Relaxed structures from a DFT study of the ligand transfer O* + MoF6 → O-MoF5* + F*, which hands F to a top Ga atom (originally bonded to 3 O) on bare β-Ga2O3(010)

They can include metastable forms and reference structures, such as a clean host or a free molecule. Learned potentials proposed many of the starting structures, and made any amorphous part.

A slab (F6Ga48MoO72), relaxed in r2SCAN+rVV10 with the first 40 atoms held:
127
Lattice="11.595 0 0 -2.9132 11.8541 0 0 0 25" pbc="T T F"
O 1.456 0.069 6.014
O 7.253 0.069 6.014
O 1.499 3.641 6.036
O 7.296 3.641 6.036
O 4.134 3.983 6
O 9.931 3.983 6
O -1.263 7.878 6.001
O 4.535 7.878 6.001
O 1.372 8.219 6.035
O 7.17 8.219 6.035
O 1.416 11.791 6.014
O 7.213 11.791 6.014
Ga 1.415 1.8 6.404
Ga 7.213 1.8 6.404
Ga -0.049 4.481 6.366
Ga 5.748 4.481 6.366
Ga 2.92 7.38 6.366
Ga 8.718 7.38 6.366
Ga 1.456 10.06 6.404
Ga 7.253 10.06 6.404
Ga 4.34 0.983 7.488
Ga 10.137 0.983 7.488
Ga 3.006 4.064 7.471
Ga 8.803 4.064 7.471
Ga -0.135 7.796 7.471
Ga 5.663 7.796 7.471
Ga -1.469 10.877 7.488
Ga 4.329 10.877 7.488
O 0.099 5.854 7.574
O 5.896 5.854 7.574
O 2.772 6.006 7.574
O 8.57 6.006 7.574
O 0.068 2.008 7.723
O 5.866 2.008 7.723
O 2.818 2.07 7.684
O 8.616 2.07 7.684
O 0.053 9.79 7.684
O 5.85 9.79 7.684
O 2.803 9.852 7.723
O 8.6 9.852 7.723
O 9.984 4.092 9.042
O 10.095 0.012 9.108
O 1.55 3.891 9.109
O 7.37 3.893 9.091
O 4.167 4.088 9.076
O -1.306 7.797 9.055
O 4.495 7.773 9.115
O 1.327 7.975 9.146
O -1.419 11.847 9.096
O 1.383 11.832 9.052
O 4.378 11.812 9.133
Ga 1.331 1.901 9.242
Ga 7.157 1.883 9.212
Ga 0.004 4.931 9.188
Ga 5.804 4.908 9.182
Ga 2.876 6.911 9.22
Ga 8.659 6.968 9.185
O 7.09 7.983 9.159
Ga 1.574 9.937 9.244
Ga 7.332 9.955 9.23
Ga 4.347 1.043 10.503
Ga 2.939 3.997 10.549
Ga 8.799 4.074 10.52
Ga 10.131 1.028 10.641
O 2.782 2.065 10.595
O 8.592 2.081 10.609
Ga -0.135 7.845 10.555
Ga 5.657 7.803 10.645
Ga -1.446 10.869 10.627
O 0.15 1.881 10.726
O 5.934 1.958 10.668
O 5.787 5.869 10.73
O 0.071 5.95 10.687
O 8.582 5.978 10.702
O 0.111 9.82 10.697
O 5.921 9.779 10.736
O 8.554 9.945 10.696
O 2.733 9.981 10.741
Ga 4.356 10.821 10.707
O 2.882 5.911 10.762
O 10.037 4.007 12.006
O 4.213 0.197 12.144
O 7.338 3.846 12.054
O 1.486 3.878 12.084
O -1.389 7.904 12.066
O 1.369 8.015 12.144
O 7.385 0.052 12.184
O 10.067 0.053 12.208
Ga 7.255 1.931 12.177
O 4.241 3.669 12.189
Ga 5.753 4.783 12.241
O 4.488 7.854 12.246
Ga 7.352 9.996 12.219
Ga -0.035 4.981 12.286
Ga 2.883 6.944 12.349
Ga 8.666 6.913 12.332
O 7.079 7.968 12.275
Ga 1.521 10.019 12.293
O -1.402 11.804 12.257
Ga 1.15 1.887 12.396
Ga 4.259 1.796 13.118
Ga 8.757 4.104 13.383
Ga -0.056 7.737 13.408
Ga 2.779 4.159 13.46
Ga 5.758 7.369 13.544
Ga -1.541 10.416 13.458
Ga 10.067 1.172 13.708
O 5.953 1.641 13.698
O 8.596 2.278 13.672
O 8.449 9.813 13.694
O 2.649 10.11 13.716
Ga 3.482 11.647 13.737
O -0.004 2.058 13.77
O 2.698 2.336 13.834
O 5.768 5.618 13.799
O 8.653 5.836 13.78
O 2.889 5.876 13.805
O 0.021 5.999 13.775
O -0.004 9.566 13.777
O 5.804 10.097 13.928
F 9.962 0.016 15.172
F 5.96 8.042 15.233
F 4.515 11.721 15.277
Mo 5.885 10.172 15.653
F 4.352 9.432 16.278
F 7.482 9.566 16.253
F 5.872 11.22 17.191

A slab (F6Ga48MoO72), relaxed in r2SCAN+rVV10 with the first 40 atoms held:
127
Lattice="11.595 0 0 -2.9132 11.8541 0 0 0 25" pbc="T T F"
O 1.456 0.069 6.014
O 7.253 0.069 6.014
O 1.499 3.641 6.036
O 7.296 3.641 6.036
O 4.134 3.983 6
O 9.931 3.983 6
O -1.263 7.878 6.001
O 4.535 7.878 6.001
O 1.372 8.219 6.035
O 7.17 8.219 6.035
O 1.416 11.791 6.014
O 7.213 11.791 6.014
Ga 1.415 1.8 6.404
Ga 7.213 1.8 6.404
Ga -0.049 4.481 6.366
Ga 5.748 4.481 6.366
Ga 2.92 7.38 6.366
Ga 8.718 7.38 6.366
Ga 1.456 10.06 6.404
Ga 7.253 10.06 6.404
Ga 4.34 0.983 7.488
Ga 10.137 0.983 7.488
Ga 3.006 4.064 7.471
Ga 8.803 4.064 7.471
Ga -0.135 7.796 7.471
Ga 5.663 7.796 7.471
Ga -1.469 10.877 7.488
Ga 4.329 10.877 7.488
O 0.099 5.854 7.574
O 5.896 5.854 7.574
O 2.772 6.006 7.574
O 8.57 6.006 7.574
O 0.068 2.008 7.723
O 5.866 2.008 7.723
O 2.818 2.07 7.684
O 8.616 2.07 7.684
O 0.053 9.79 7.684
O 5.85 9.79 7.684
O 2.803 9.852 7.723
O 8.6 9.852 7.723
O 7.277 0.007 9.067
O 10.086 0.029 9.105
O 1.56 3.889 9.139
O 7.381 3.913 9.121
O 4.164 4.106 9.063
O 10.002 4.108 9.059
O -1.33 7.749 9.061
O 4.503 7.759 9.075
O 1.295 7.943 9.13
O 7.11 7.976 9.147
O -1.417 11.828 9.106
O 1.394 11.848 9.068
Ga 1.325 1.897 9.248
Ga 7.145 1.923 9.223
Ga 0.031 4.944 9.201
Ga 5.8 4.917 9.194
Ga 2.875 6.93 9.222
Ga 8.636 6.918 9.204
Ga 1.532 9.932 9.231
Ga 7.347 9.959 9.252
Ga 4.332 1.093 10.529
Ga 4.336 10.764 10.531
Ga 10.129 1.074 10.601
O 2.751 2.053 10.628
Ga 2.974 4.037 10.573
Ga 8.862 4.08 10.554
Ga -0.182 7.778 10.552
Ga 5.683 7.829 10.597
O 5.918 9.804 10.638
Ga -1.458 10.788 10.605
O 5.918 1.995 10.678
O 8.584 2.153 10.655
O 5.883 5.918 10.724
O 0.09 9.707 10.664
O 2.752 9.864 10.698
O 0.172 1.885 10.753
O 0.076 5.895 10.761
O 2.82 5.947 10.775
O 8.606 5.962 10.763
O 8.495 9.985 10.761
O 7.403 0.058 11.923
O 1.26 11.816 11.936
O 4.299 3.892 11.957
O 4.422 7.915 12.03
O 10.086 3.965 12.113
O -1.413 7.894 12.107
O 10.051 0.209 12.232
Ga 7.123 1.909 12.208
O 1.649 3.78 12.243
Ga 1.538 9.95 12.232
O -1.382 11.669 12.23
Ga 1.444 1.736 12.321
O 7.256 3.836 12.268
Ga 5.758 4.925 12.277
O 1.434 8.009 12.285
O 7.034 8.076 12.277
Ga 7.21 10.143 12.329
Ga 0.108 4.866 12.364
Ga 2.936 6.9 12.395
Ga 8.57 6.99 12.367
Ga -0.071 7.7 13.438
Ga 10.28 1.554 13.467
Ga 3.207 3.692 13.459
Ga 8.746 4.16 13.451
Ga 5.549 8.177 13.543
Ga -1.616 10.319 13.461
Ga 4.547 0.684 13.58
O 3.096 1.846 13.63
O 5.555 10.047 13.595
Ga 4.116 11.198 13.573
O 5.518 6.124 13.697
O 6.28 1.238 13.82
O 0.34 1.931 13.803
O 3.017 5.571 13.806
O 8.515 5.886 13.799
O 0.105 5.968 13.8
O -0.059 9.516 13.831
O 8.325 9.959 13.808
O 2.383 10.648 13.837
O 8.733 2.356 13.862
F 3.577 7.751 14.36
F 4.773 3.959 14.543
Mo 4.355 6.015 15.224
F 5.746 7.737 15.351
F 3.209 4.825 16.09
F 5.698 5.368 16.271
F 3.782 7.061 16.616

A slab (F6Ga48MoO72), relaxed in r2SCAN+rVV10 with the first 40 atoms held:
127
Lattice="11.595 0 0 -2.9132 11.8541 0 0 0 25" pbc="T T F"
O 1.456 0.069 6.014
O 7.253 0.069 6.014
O 1.499 3.641 6.036
O 7.296 3.641 6.036
O 4.134 3.983 6
O 9.931 3.983 6
O -1.263 7.878 6.001
O 4.535 7.878 6.001
O 1.372 8.219 6.035
O 7.17 8.219 6.035
O 1.416 11.791 6.014
O 7.213 11.791 6.014
Ga 1.415 1.8 6.404
Ga 7.213 1.8 6.404
Ga -0.049 4.481 6.366
Ga 5.748 4.481 6.366
Ga 2.92 7.38 6.366
Ga 8.718 7.38 6.366
Ga 1.456 10.06 6.404
Ga 7.253 10.06 6.404
Ga 4.34 0.983 7.488
Ga 10.137 0.983 7.488
Ga 3.006 4.064 7.471
Ga 8.803 4.064 7.471
Ga -0.135 7.796 7.471
Ga 5.663 7.796 7.471
Ga -1.469 10.877 7.488
Ga 4.329 10.877 7.488
O 0.099 5.854 7.574
O 5.896 5.854 7.574
O 2.772 6.006 7.574
O 8.57 6.006 7.574
O 0.068 2.008 7.723
O 5.866 2.008 7.723
O 2.818 2.07 7.684
O 8.616 2.07 7.684
O 0.053 9.79 7.684
O 5.85 9.79 7.684
O 2.803 9.852 7.723
O 8.6 9.852 7.723
O 4.181 4.072 9.042
O 4.467 7.794 9.043
O 4.291 0.002 9.092
O 10.093 0.02 9.11
O 1.537 3.868 9.129
O 7.358 3.881 9.114
O 9.972 4.082 9.056
O -1.328 7.804 9.063
O 1.294 7.988 9.134
O 7.089 7.996 9.119
O -1.414 11.845 9.092
O 4.371 11.815 9.148
Ga 7.143 1.88 9.249
Ga -0.004 4.921 9.194
Ga 5.801 4.912 9.189
Ga 2.853 6.944 9.185
Ga 8.64 6.954 9.19
Ga 1.548 9.956 9.176
Ga 7.321 9.971 9.245
Ga 1.318 1.898 9.263
Ga 2.994 3.997 10.527
Ga 8.772 4.047 10.541
Ga 5.642 7.835 10.538
Ga 4.323 1.039 10.598
O 2.778 2.051 10.625
Ga -0.172 7.815 10.558
Ga -1.492 10.874 10.618
Ga 10.088 1.011 10.66
O 5.945 1.863 10.729
O 8.55 2.057 10.658
O 0.029 5.937 10.708
O 2.777 5.905 10.669
O 5.828 5.937 10.686
O 8.654 5.982 10.719
O 0.078 9.802 10.656
O 5.89 9.801 10.691
O 2.751 9.957 10.671
O 8.523 9.971 10.738
Ga 4.356 10.858 10.736
O 0.148 1.791 10.771
O 4.224 3.965 12.033
O 10.031 3.955 12.019
O 4.368 7.882 12.028
Ga 1.472 9.976 12.029
O 1.457 3.809 12.119
O 7.284 3.92 12.063
O 1.364 8.002 12.134
O 7.142 7.99 12.125
O 4.26 0.016 12.182
O 9.946 0.015 12.237
O -1.34 7.986 12.173
Ga 7.055 1.956 12.348
Ga -0.033 4.919 12.289
Ga 5.756 4.969 12.299
Ga 2.878 6.838 12.271
Ga 8.692 6.946 12.336
Ga 7.333 9.95 12.322
O -1.332 11.761 12.257
Ga 1.197 1.853 12.424
O 4.309 11.8 12.381
Ga 2.898 4.075 13.363
Ga 8.713 4.154 13.354
Ga 5.682 7.728 13.369
Ga 4.307 1.297 13.533
Ga 0.038 7.656 13.461
Ga -1.516 10.434 13.487
Ga 10.012 1.232 13.669
O 5.859 2.058 13.743
O 2.769 2.239 13.713
O 8.562 2.346 13.667
O 2.588 9.775 13.678
O 2.809 5.814 13.753
O -0.048 5.921 13.781
O 8.647 5.874 13.784
O 5.738 6.004 13.779
O 5.783 9.52 13.752
O 0.12 9.642 13.836
O 8.489 9.85 13.796
O 0.055 1.819 13.857
Ga 4.799 11.002 13.949
F 9.044 0.087 14.868
F 1.224 11.751 14.967
F 1.349 8.027 15.118
Mo 1.799 9.899 15.237
F 3.57 11.124 15.383
F 0.334 10.023 16.373
F 2.811 9.217 16.579

A slab (F6Ga48MoO72), relaxed in r2SCAN+rVV10 with the first 40 atoms held:
127
Lattice="11.595 0 0 -2.9132 11.8541 0 0 0 25" pbc="T T F"
O 1.456 0.069 6.014
O 7.253 0.069 6.014
O 1.499 3.641 6.036
O 7.296 3.641 6.036
O 4.134 3.983 6
O 9.931 3.983 6
O -1.263 7.878 6.001
O 4.535 7.878 6.001
O 1.372 8.219 6.035
O 7.17 8.219 6.035
O 1.416 11.791 6.014
O 7.213 11.791 6.014
Ga 1.415 1.8 6.404
Ga 7.213 1.8 6.404
Ga -0.049 4.481 6.366
Ga 5.748 4.481 6.366
Ga 2.92 7.38 6.366
Ga 8.718 7.38 6.366
Ga 1.456 10.06 6.404
Ga 7.253 10.06 6.404
Ga 4.34 0.983 7.488
Ga 10.137 0.983 7.488
Ga 3.006 4.064 7.471
Ga 8.803 4.064 7.471
Ga -0.135 7.796 7.471
Ga 5.663 7.796 7.471
Ga -1.469 10.877 7.488
Ga 4.329 10.877 7.488
O 0.099 5.854 7.574
O 5.896 5.854 7.574
O 2.772 6.006 7.574
O 8.57 6.006 7.574
O 0.068 2.008 7.723
O 5.866 2.008 7.723
O 2.818 2.07 7.684
O 8.616 2.07 7.684
O 0.053 9.79 7.684
O 5.85 9.79 7.684
O 2.803 9.852 7.723
O 8.6 9.852 7.723
O 4.491 7.787 9.044
O 4.301 0.007 9.113
O 10.083 0.033 9.095
O 1.559 3.861 9.139
O 7.357 3.902 9.123
O 4.137 4.108 9.112
O 9.974 4.078 9.065
O -1.332 7.772 9.052
O 1.282 7.955 9.088
O 7.115 8.009 9.132
O 4.364 11.847 9.118
O -1.408 11.85 9.087
Ga 7.127 1.91 9.227
Ga 0.013 4.901 9.193
Ga 5.776 4.908 9.203
Ga 8.639 6.935 9.193
Ga 2.864 6.96 9.158
Ga 1.531 9.949 9.189
Ga 7.329 9.986 9.248
Ga 1.349 1.903 9.262
Ga -0.162 7.753 10.526
Ga 5.688 7.888 10.53
Ga 10.136 1.078 10.585
Ga 8.805 4.072 10.558
O 0.073 9.75 10.616
O 2.761 9.855 10.635
Ga -1.476 10.837 10.591
Ga 4.36 0.974 10.677
O 5.914 1.946 10.683
O 2.832 2.027 10.729
O 8.558 2.114 10.672
Ga 2.928 4.036 10.653
O 0.023 5.86 10.737
O 2.783 5.959 10.674
O 5.911 5.993 10.674
O 8.648 5.975 10.74
O 5.895 9.846 10.663
Ga 4.317 10.851 10.67
O 0.188 1.853 10.751
O 8.493 10.014 10.753
O 1.304 7.921 12.031
O 4.468 7.88 12.004
O 10.082 3.92 12.126
O 7.293 3.971 12.129
O 4.271 4.256 12.079
O -1.394 7.936 12.096
Ga 1.467 9.853 12.084
O 7.216 0.032 12.228
O 9.992 0.185 12.209
Ga 7.079 1.966 12.241
O 1.643 3.785 12.152
Ga 2.903 7.003 12.154
O 7.105 8.051 12.222
O -1.309 11.727 12.206
O 1.467 11.702 12.18
Ga 0.126 4.82 12.341
Ga 5.86 5.168 12.316
Ga 8.639 6.985 12.335
Ga 1.457 1.834 12.395
Ga 7.293 10.125 12.352
F 2.898 9.462 13.335
Ga 10.185 1.587 13.385
Ga 8.716 4.177 13.403
Ga -0.05 7.673 13.387
Ga -1.471 10.363 13.415
O 5.666 2.168 13.469
Ga 4.072 3.131 13.452
Ga 5.649 8.033 13.463
O 5.74 9.894 13.621
O 8.569 2.333 13.746
O 0.117 9.529 13.715
O 3.073 1.674 13.775
O 0.23 1.97 13.787
O 8.553 5.905 13.789
O 0.122 5.955 13.773
O 8.488 9.927 13.775
Ga 4.176 10.83 13.781
Ga 4.703 0.609 13.854
O 5.582 6.18 13.874
O 2.965 6.298 13.899
F 4.542 4.202 14.895
O 2.967 11.573 14.879
F 4.629 8.02 15.091
Mo 3.951 6.111 15.357
F 2.821 4.932 16.203
F 5.397 5.99 16.489
F 3.016 7.223 16.482

A slab (F6Ga48MoO72), relaxed in r2SCAN+rVV10 with the first 40 atoms held:
127
Lattice="11.595 0 0 -2.9132 11.8541 0 0 0 25" pbc="T T F"
O 1.456 0.069 6.014
O 7.253 0.069 6.014
O 1.499 3.641 6.036
O 7.296 3.641 6.036
O 4.134 3.983 6
O 9.931 3.983 6
O -1.263 7.878 6.001
O 4.535 7.878 6.001
O 1.372 8.219 6.035
O 7.17 8.219 6.035
O 1.416 11.791 6.014
O 7.213 11.791 6.014
Ga 1.415 1.8 6.404
Ga 7.213 1.8 6.404
Ga -0.049 4.481 6.366
Ga 5.748 4.481 6.366
Ga 2.92 7.38 6.366
Ga 8.718 7.38 6.366
Ga 1.456 10.06 6.404
Ga 7.253 10.06 6.404
Ga 4.34 0.983 7.488
Ga 10.137 0.983 7.488
Ga 3.006 4.064 7.471
Ga 8.803 4.064 7.471
Ga -0.135 7.796 7.471
Ga 5.663 7.796 7.471
Ga -1.469 10.877 7.488
Ga 4.329 10.877 7.488
O 0.099 5.854 7.574
O 5.896 5.854 7.574
O 2.772 6.006 7.574
O 8.57 6.006 7.574
O 0.068 2.008 7.723
O 5.866 2.008 7.723
O 2.818 2.07 7.684
O 8.616 2.07 7.684
O 0.053 9.79 7.684
O 5.85 9.79 7.684
O 2.803 9.852 7.723
O 8.6 9.852 7.723
O 1.489 0.001 9.093
O 10.092 0.001 9.087
O 1.55 3.893 9.138
O 7.364 3.892 9.108
O 4.187 4.088 9.054
O 9.983 4.108 9.054
O -1.313 7.777 9.059
O 4.469 7.768 9.083
O 1.311 7.968 9.142
O 7.082 7.972 9.141
O 1.388 11.848 9.077
O 4.385 11.823 9.127
Ga 7.131 1.888 9.228
Ga 0.01 4.946 9.206
Ga 5.812 4.923 9.186
Ga 2.852 6.906 9.217
Ga 8.651 6.955 9.193
Ga 1.564 9.942 9.243
Ga 7.329 9.947 9.205
Ga 1.324 1.91 9.262
Ga 3.01 3.981 10.54
Ga 8.798 4.069 10.529
Ga 4.313 1.046 10.558
Ga 10.094 1.04 10.594
O 2.774 2.071 10.593
O 8.565 2.098 10.617
Ga 5.618 7.813 10.596
Ga -0.155 7.853 10.565
O 8.601 9.901 10.64
Ga -1.41 10.861 10.612
O 0.118 1.871 10.742
O 5.916 1.925 10.708
O 2.827 5.889 10.746
O 5.801 5.904 10.721
O 0.055 5.954 10.725
O 8.573 5.978 10.726
O 0.119 9.797 10.669
O 5.926 9.761 10.702
O 2.761 9.955 10.71
Ga 4.368 10.827 10.692
O 10.027 4.002 12.028
O 4.178 0.081 12.148
O 4.221 3.786 12.115
O 7.263 3.841 12.102
O -1.422 7.948 12.1
Ga 7.444 9.972 12.127
O 7.11 11.842 12.096
O 7.379 0.034 12.174
Ga 7.181 1.908 12.215
O 1.391 3.766 12.24
O 4.433 7.855 12.155
O 1.373 8.035 12.18
O -1.417 11.777 12.245
Ga 5.723 4.867 12.272
Ga -0.043 4.987 12.334
Ga 2.853 6.895 12.346
O 7.078 8.023 12.308
Ga 1.66 10.001 12.306
Ga 8.647 6.914 12.358
Ga 1.024 1.825 12.456
Ga 4.274 1.386 13.422
Ga 2.849 4.07 13.421
Ga 8.718 4.103 13.374
Ga -0.064 7.779 13.432
Ga 5.666 7.503 13.515
Ga -1.585 10.411 13.481
O 8.559 2.284 13.642
Ga 9.891 1.002 13.655
O 8.338 9.968 13.749
O 2.823 10.075 13.689
O 2.874 5.806 13.783
O 5.785 5.764 13.812
O 8.649 5.83 13.797
O -0.003 6.042 13.796
O -0.027 9.598 13.832
O 6.005 1.41 13.883
O -0.084 1.689 13.896
O 2.784 2.249 13.869
Ga 3.877 11.484 13.931
F 5.775 11.642 14.482
O 5.369 8.675 14.925
F 3.953 10.853 15.891
F 3.082 8.419 16.154
Mo 4.724 9.153 16.523
F 6.184 10.178 16.95
F 5.385 7.656 17.324
F 4.001 9.615 18.168
